Relaxed structures from a DFT study of the aqueous cleavage of the Si-O bond of Si(NH2)(OH)2-OSiH3 (a cluster model of silicon oxynitride) by HF2⁻; 3 further explicit waters

They can include metastable forms and fragments. Learned potentials proposed many of the starting structures.

The reactants' complex (2 F, 14 H, 1 N, 6 O and 2 Si atoms, charge -1, singlet), relaxed in B3LYP-D4 in a continuum of water:
25
pbc="F F F"
N 0.056 1.008 -0.701
Si 1.084 0.191 0.548
O 1.49 1.301 1.65
O 0.219 -1.014 1.154
O 2.425 -0.261 -0.229
Si 3.277 -1.37 -1.106
F -2.018 1.923 0.618
F -1.49 -2.203 -0.153
O -0.762 -1.134 -2.402
O -3.379 -0.363 0.434
O -0.671 2.371 2.75
H 0.55 1.767 -1.185
H -0.814 1.425 -0.242
H 0.731 1.718 2.159
H -0.484 -1.541 0.61
H 2.782 -2.733 -0.804
H 3.106 -1.08 -2.548
H 4.704 -1.252 -0.732
H -0.267 0.331 -1.433
H -1.537 -0.951 -2.952
H -1.111 -1.623 -1.605
H -2.875 0.483 0.514
H -2.701 -1.044 0.217
H -1.034 1.837 3.473
H -1.281 2.213 1.966

The products' complex (2 F, 14 H, 1 N, 6 O and 2 Si atoms, charge -1, singlet), relaxed in B3LYP-D4 in a continuum of water:
25
pbc="F F F"
N 0.949 0.945 1.685
Si -0.617 1.854 0.978
O 0.391 3.159 0.724
O -0.89 0.681 -0.138
O 0.53 -1.431 -0.546
Si 0.107 -2.447 -1.727
F -1.277 1.653 2.475
F -1.991 2.721 0.487
O -2.887 0.528 -1.974
O 2.679 0.103 -0.625
O 0.343 -1.977 2.03
H 0.731 -0.005 2.025
H 1.36 1.462 2.467
H -0.056 3.936 0.357
H -0.302 -0.139 -0.267
H -1.143 -2.019 -2.432
H -0.151 -3.832 -1.224
H 1.16 -2.569 -2.781
H 1.686 0.831 0.971
H -2.688 -0.31 -2.418
H -2.173 0.615 -1.294
H 2.559 0.717 -1.364
H 1.888 -0.513 -0.67
H 0.385 -1.853 1.035
H -0.595 -2.109 2.227

An intermediate (2 F, 14 H, 1 N, 6 O and 2 Si atoms, charge -1, singlet), relaxed in B3LYP-D4 in a continuum of water:
25
pbc="F F F"
N -0.287 0.553 0.755
Si 1.049 0.214 -0.644
O 2.143 0.072 0.627
O 0.238 -1.1 -1.214
O 0.676 1.729 -1.232
Si 1.19 2.631 -2.508
F -1.998 -1.932 -0.239
F 2.299 -0.002 -1.8
O 1.566 -1.974 2.523
O -3.049 0.422 -0.463
O -1.179 -2.36 2.166
H -0.385 -0.22 1.422
H -1.227 0.725 0.367
H 3.053 -0.085 0.335
H -1.54 -2.205 1.245
H 0.388 3.879 -2.507
H 2.625 2.987 -2.382
H 0.974 1.926 -3.796
H -0.627 -1.399 -0.813
H 1.799 -1.265 1.889
H 0.598 -2.101 2.403
H -2.746 -0.526 -0.378
H -3.762 0.521 0.185
H -1.767 -1.869 2.76
H -0.032 1.381 1.299

An intermediate (2 F, 14 H, 1 N, 6 O and 2 Si atoms, charge -1, singlet), relaxed in B3LYP-D4 in a continuum of water:
25
pbc="F F F"
N 0.325 1.15 -0.897
Si 0.675 0.563 0.722
O 2.074 1.004 1.546
O -0.47 -0.386 1.508
O 1.448 -0.884 0.098
Si 3.009 -1.364 0.029
F -0.138 2.023 1.368
F -3.652 0.167 -0.422
O -0.376 -2.551 -1.077
O -2.842 2.41 1.001
O -1.777 -0.322 -1.786
H 0.994 0.881 -1.617
H 0.115 2.143 -0.985
H 1.995 1.84 2.027
H -1.139 0.131 1.976
H 3.061 -2.597 -0.8
H 3.884 -0.344 -0.608
H 3.567 -1.689 1.367
H -2.806 -0.077 -1.036
H -0.791 -3.078 -0.377
H 0.298 -1.995 -0.61
H -1.879 2.291 1.121
H -3.131 1.613 0.51
H -1.028 0.294 -1.473
H -1.415 -1.223 -1.583

An intermediate (2 F, 14 H, 1 N, 6 O and 2 Si atoms, charge -1, singlet), relaxed in B3LYP-D4 in a continuum of water:
25
pbc="F F F"
N -0.105 1.803 -0.934
Si 0.969 1.06 0.209
O 1.55 -0.473 -0.071
O 1.257 1.718 1.718
O -0.603 0.309 1.064
Si -1.059 0.509 2.665
F -1.92 -1.223 -0.203
F 2.348 1.754 -0.499
O 1.516 -1.27 -2.769
O -1.116 -0.275 -2.612
O 0.103 -2.78 0.479
H 0.282 2.564 -1.488
H -1.042 2.044 -0.618
H 1.028 -1.253 0.227
H 2.047 2.275 1.777
H -2.313 -0.271 2.802
H -1.336 1.929 2.966
H -0.046 -0.042 3.59
H 1.705 -1.001 -1.845
H -0.735 -2.359 0.168
H 0.572 -1.013 -2.862
H -1.503 -0.758 -1.847
H -0.726 0.516 -2.16
H 0.353 -3.398 -0.225
H -1.224 -0.366 0.469

An intermediate (2 F, 14 H, 1 N, 6 O and 2 Si atoms, charge -1, singlet), relaxed in B3LYP-D4 in a continuum of water:
25
pbc="F F F"
N 1.357 0.898 -0.48
Si 0.688 -0.625 0.638
O 0.409 -1.542 -0.837
O -0.917 0.083 0.516
O 0.21 -1.933 1.685
Si 0.012 -2.009 3.294
F 1.009 0.416 1.973
F 2.34 -1.139 0.667
O -1.099 2.26 -2.748
O -0.616 -0.486 -3.062
O -1.393 2.64 0.023
H 0.871 0.966 -1.377
H 1.237 1.797 -0.007
H 1.102 -2.196 -1
H -1.244 1.678 0.26
H 1.276 -1.8 4.054
H -0.987 -1.032 3.811
H -0.485 -3.371 3.638
H -2.303 2.831 0.293
H -0.936 1.293 -2.827
H 0.05 -0.594 -3.757
H -1.5 -0.45 -0.041
H -0.209 -0.9 -2.248
H -1.227 2.417 -1.785
H 2.354 0.798 -0.683
